Relaxed structures from a DFT study of CF4 adsorbed on bare RuAl(110)

They can include metastable forms and reference structures, such as a clean host or a free molecule. Learned potentials proposed many of the starting structures, and made any amorphous part.

A slab (Al32CF4Ru32), relaxed in r2SCAN+rVV10 with the first 32 atoms held:
69
Lattice="11.9071 0 0 -5.9535 8.4196 0 0 0 23" pbc="T T F"
Al 1.488 0 5
Al 4.465 0 5
Al 7.442 0 5
Al 10.419 0 5
Ru 0 2.105 5
Ru 2.977 2.105 5
Ru 5.954 2.105 5
Ru 8.93 2.105 5
Al -1.488 4.21 5
Al 1.488 4.21 5
Al 4.465 4.21 5
Al 7.442 4.21 5
Ru -2.977 6.315 5
Ru 0 6.315 5
Ru 2.977 6.315 5
Ru 5.954 6.315 5
Ru 0 0 7.105
Ru 2.977 0 7.105
Ru 5.954 0 7.105
Ru 8.93 0 7.105
Al -1.488 2.105 7.105
Al 1.488 2.105 7.105
Al 4.465 2.105 7.105
Al 7.442 2.105 7.105
Ru -2.977 4.21 7.105
Ru 0 4.21 7.105
Ru 2.977 4.21 7.105
Ru 5.954 4.21 7.105
Al -4.465 6.315 7.105
Al -1.488 6.315 7.105
Al 1.488 6.315 7.105
Al 4.465 6.315 7.105
Al 1.489 0 9.192
Al 4.464 0.001 9.193
Al 7.442 0 9.19
Al 10.42 0 9.193
Ru -0.001 2.104 9.191
Ru 2.978 2.105 9.191
Ru 5.954 2.105 9.193
Ru 8.93 2.104 9.193
Al -1.488 4.21 9.189
Al 1.488 4.21 9.189
Al 4.465 4.21 9.189
Al 7.442 4.21 9.189
Ru -2.975 6.316 9.191
Ru 0 6.316 9.193
Ru 2.977 6.315 9.193
Ru 5.952 6.316 9.191
Ru 5.956 0 11.288
Ru 8.927 0 11.288
Al -1.488 2.103 11.287
Al 1.488 2.111 11.277
Al 4.464 2.103 11.286
Al 7.442 2.107 11.288
Ru -2.975 4.208 11.287
Ru -0.002 4.211 11.287
Ru 2.978 4.211 11.288
Ru 5.952 4.208 11.287
Al -1.489 6.316 11.287
Al 1.488 6.313 11.288
Al 4.465 6.316 11.287
Al 7.442 6.308 11.274
Ru -5.951 8.418 11.294
Ru -2.98 8.419 11.295
F 0.412 0.138 14.423
F 2.579 0.092 14.419
F -4.496 6.702 14.805
C -4.468 8.012 14.981
F -4.46 8.287 16.274

A slab (Al32CF4Ru32), relaxed in r2SCAN+rVV10 with the first 32 atoms held:
69
Lattice="11.9071 0 0 -5.9535 8.4196 0 0 0 23" pbc="T T F"
Al 1.488 0 5
Al 4.465 0 5
Al 7.442 0 5
Al 10.419 0 5
Ru 0 2.105 5
Ru 2.977 2.105 5
Ru 5.954 2.105 5
Ru 8.93 2.105 5
Al -1.488 4.21 5
Al 1.488 4.21 5
Al 4.465 4.21 5
Al 7.442 4.21 5
Ru -2.977 6.315 5
Ru 0 6.315 5
Ru 2.977 6.315 5
Ru 5.954 6.315 5
Ru 0 0 7.105
Ru 2.977 0 7.105
Ru 5.954 0 7.105
Ru 8.93 0 7.105
Al -1.488 2.105 7.105
Al 1.488 2.105 7.105
Al 4.465 2.105 7.105
Al 7.442 2.105 7.105
Ru -2.977 4.21 7.105
Ru 0 4.21 7.105
Ru 2.977 4.21 7.105
Ru 5.954 4.21 7.105
Al -4.465 6.315 7.105
Al -1.488 6.315 7.105
Al 1.488 6.315 7.105
Al 4.465 6.315 7.105
Al 1.488 0 9.189
Al 4.465 0 9.189
Al 7.442 0 9.19
Al 10.419 0 9.189
Ru -0.001 2.106 9.191
Ru 2.978 2.106 9.191
Ru 5.954 2.106 9.193
Ru 8.93 2.106 9.193
Al -1.487 4.21 9.193
Al 1.488 4.21 9.192
Al 4.464 4.21 9.193
Al 7.442 4.21 9.19
Ru -2.977 6.314 9.193
Ru -0.001 6.314 9.192
Ru 2.978 6.314 9.191
Ru 5.954 6.314 9.193
Ru 5.952 0.001 11.287
Ru 8.932 0.001 11.288
Al -1.488 2.106 11.287
Al 1.489 2.098 11.274
Al 4.465 2.106 11.287
Al 7.442 2.103 11.288
Ru 0.003 4.208 11.294
Ru 2.974 4.209 11.294
Ru 5.956 4.21 11.288
Ru 8.927 4.21 11.288
Al -4.465 6.316 11.288
Al -1.488 6.313 11.287
Al 1.488 6.321 11.277
Al 4.464 6.313 11.286
Ru -2.975 8.418 11.287
Ru 5.952 8.418 11.287
F 0.396 4.324 14.424
F 2.564 4.321 14.425
F 1.477 2.489 14.808
C 1.479 3.8 14.985
F 1.478 4.074 16.277

A slab (Al32CF4Ru32), relaxed in r2SCAN+rVV10 with the first 32 atoms held:
69
Lattice="11.9071 0 0 -5.9535 8.4196 0 0 0 23" pbc="T T F"
Al 1.488 0 5
Al 4.465 0 5
Al 7.442 0 5
Al 10.419 0 5
Ru 0 2.105 5
Ru 2.977 2.105 5
Ru 5.954 2.105 5
Ru 8.93 2.105 5
Al -1.488 4.21 5
Al 1.488 4.21 5
Al 4.465 4.21 5
Al 7.442 4.21 5
Ru -2.977 6.315 5
Ru 0 6.315 5
Ru 2.977 6.315 5
Ru 5.954 6.315 5
Ru 0 0 7.105
Ru 2.977 0 7.105
Ru 5.954 0 7.105
Ru 8.93 0 7.105
Al -1.488 2.105 7.105
Al 1.488 2.105 7.105
Al 4.465 2.105 7.105
Al 7.442 2.105 7.105
Ru -2.977 4.21 7.105
Ru 0 4.21 7.105
Ru 2.977 4.21 7.105
Ru 5.954 4.21 7.105
Al -4.465 6.315 7.105
Al -1.488 6.315 7.105
Al 1.488 6.315 7.105
Al 4.465 6.315 7.105
Al 1.489 0.001 9.19
Al 4.464 0.001 9.189
Al 7.443 0 9.189
Al 10.418 0.001 9.189
Ru 0.001 2.106 9.192
Ru 2.978 2.107 9.192
Ru 5.954 2.105 9.193
Ru 8.929 2.106 9.191
Al -1.486 4.21 9.193
Al 1.486 4.211 9.193
Al 4.466 4.211 9.189
Al 7.441 4.21 9.19
Ru -2.977 6.314 9.192
Ru 0 6.316 9.193
Ru 2.977 6.314 9.192
Ru 5.954 6.316 9.193
Ru 0 0.001 11.288
Ru 2.977 0.001 11.289
Ru 5.954 0.001 11.287
Ru 8.93 0.001 11.289
Al 1.49 2.105 11.283
Al 4.465 2.105 11.289
Al 7.442 2.105 11.288
Al 10.417 2.104 11.278
Ru 0 4.209 11.3
Ru 2.98 4.211 11.286
Ru 5.953 4.21 11.29
Ru 8.928 4.211 11.286
Al -4.466 6.317 11.289
Al -1.49 6.317 11.284
Al 1.49 6.316 11.283
Al 4.466 6.316 11.288
F -0.022 4.382 14.338
F -1.709 3.104 14.797
F 0.302 2.31 14.874
C -0.449 3.376 15.097
F -0.361 3.724 16.368

A slab (Al32CF4Ru32), relaxed in rev-vdW-DF2 with the first 32 atoms held:
69
Lattice="11.9714 0 0 -5.9857 8.465 0 0 0 23.1242" pbc="T T F"
Al 1.496 0 5.027
Al 4.489 0 5.027
Al 7.482 0 5.027
Al 10.475 0 5.027
Ru 0 2.116 5.027
Ru 2.993 2.116 5.027
Ru 5.986 2.116 5.027
Ru 8.978 2.116 5.027
Al -1.496 4.233 5.027
Al 1.496 4.233 5.027
Al 4.489 4.233 5.027
Al 7.482 4.233 5.027
Ru -2.993 6.349 5.027
Ru 0 6.349 5.027
Ru 2.993 6.349 5.027
Ru 5.986 6.349 5.027
Ru 0 0 7.143
Ru 2.993 0 7.143
Ru 5.986 0 7.143
Ru 8.978 0 7.143
Al -1.496 2.116 7.143
Al 1.496 2.116 7.143
Al 4.489 2.116 7.143
Al 7.482 2.116 7.143
Ru -2.993 4.233 7.143
Ru 0 4.233 7.143
Ru 2.993 4.233 7.143
Ru 5.986 4.233 7.143
Al -4.489 6.349 7.143
Al -1.496 6.349 7.143
Al 1.496 6.349 7.143
Al 4.489 6.349 7.143
Al 1.497 0 9.232
Al 4.489 0 9.232
Al 7.482 0 9.232
Al 10.475 0 9.232
Ru -0.001 2.117 9.241
Ru 2.994 2.117 9.241
Ru 5.986 2.117 9.242
Ru 8.979 2.116 9.242
Al -1.496 4.233 9.233
Al 1.497 4.233 9.233
Al 4.489 4.233 9.233
Al 7.482 4.233 9.232
Ru -2.993 6.349 9.242
Ru 0 6.349 9.241
Ru 2.993 6.349 9.241
Ru 5.986 6.349 9.242
Ru -0.001 -0.001 11.33
Ru 2.994 -0.001 11.329
Ru 5.985 0 11.33
Ru 8.979 0 11.33
Ru -2.994 4.232 11.33
Ru 0 4.232 11.33
Ru 2.993 4.232 11.331
Ru 5.987 4.233 11.33
Al -1.496 2.116 11.37
Al 1.496 2.114 11.363
Al 4.489 2.116 11.37
Al 7.482 2.116 11.37
Al -4.489 6.349 11.37
Al -1.496 6.349 11.37
Al 4.489 6.349 11.369
Al 1.496 6.351 11.365
F 2.618 4.403 14.765
F 0.436 4.481 14.796
F 1.463 2.565 14.99
C 1.514 3.865 15.293
F 1.537 4.013 16.619

A slab (Al32CF4Ru32), relaxed in vdW-DF2 with the first 32 atoms held:
69
Lattice="12.2309 0 0 -6.1155 8.6486 0 0 0 23.6256" pbc="T T F"
Al 1.528 0 5.136
Al 4.586 0 5.136
Al 7.644 0 5.136
Al 10.702 0 5.136
Ru 0 2.162 5.136
Ru 3.058 2.162 5.136
Ru 6.116 2.162 5.136
Ru 9.173 2.162 5.136
Al -1.529 4.324 5.136
Al 1.529 4.324 5.136
Al 4.586 4.324 5.136
Al 7.644 4.324 5.136
Ru -3.058 6.487 5.136
Ru 0 6.487 5.136
Ru 3.058 6.487 5.136
Ru 6.116 6.487 5.136
Ru 0 0 7.298
Ru 3.058 0 7.298
Ru 6.116 0 7.298
Ru 9.173 0 7.298
Al -1.528 2.162 7.298
Al 1.529 2.162 7.298
Al 4.586 2.162 7.298
Al 7.644 2.162 7.298
Ru -3.058 4.324 7.298
Ru 0 4.324 7.298
Ru 3.058 4.324 7.298
Ru 6.116 4.324 7.298
Al -4.586 6.487 7.298
Al -1.528 6.487 7.298
Al 1.529 6.487 7.298
Al 4.586 6.487 7.298
Al 1.529 0 9.431
Al 4.587 0 9.431
Al 7.644 0 9.432
Al 10.702 0 9.431
Ru -0.001 2.162 9.437
Ru 3.059 2.163 9.437
Ru 6.116 2.163 9.439
Ru 9.173 2.162 9.439
Al -1.529 4.324 9.432
Al 1.529 4.324 9.431
Al 4.587 4.324 9.432
Al 7.644 4.324 9.431
Ru -3.058 6.486 9.439
Ru 0 6.486 9.438
Ru 3.058 6.486 9.438
Ru 6.116 6.486 9.439
Ru 6.114 0.001 11.58
Ru 9.174 0.001 11.58
Al -1.529 2.162 11.612
Al 1.529 2.158 11.603
Al 4.586 2.163 11.612
Al 7.644 2.161 11.613
Ru 0.001 4.324 11.58
Ru 3.057 4.324 11.58
Ru 6.117 4.324 11.58
Ru 9.172 4.324 11.58
Al -4.586 6.487 11.613
Al -1.528 6.486 11.612
Al 1.529 6.489 11.607
Al 4.586 6.486 11.612
Ru -3.057 8.648 11.58
Ru 6.114 8.648 11.58
F 0.408 4.493 15.083
F 2.616 4.487 15.091
F 1.506 2.588 15.274
C 1.508 3.9 15.598
F 1.504 4.033 16.94
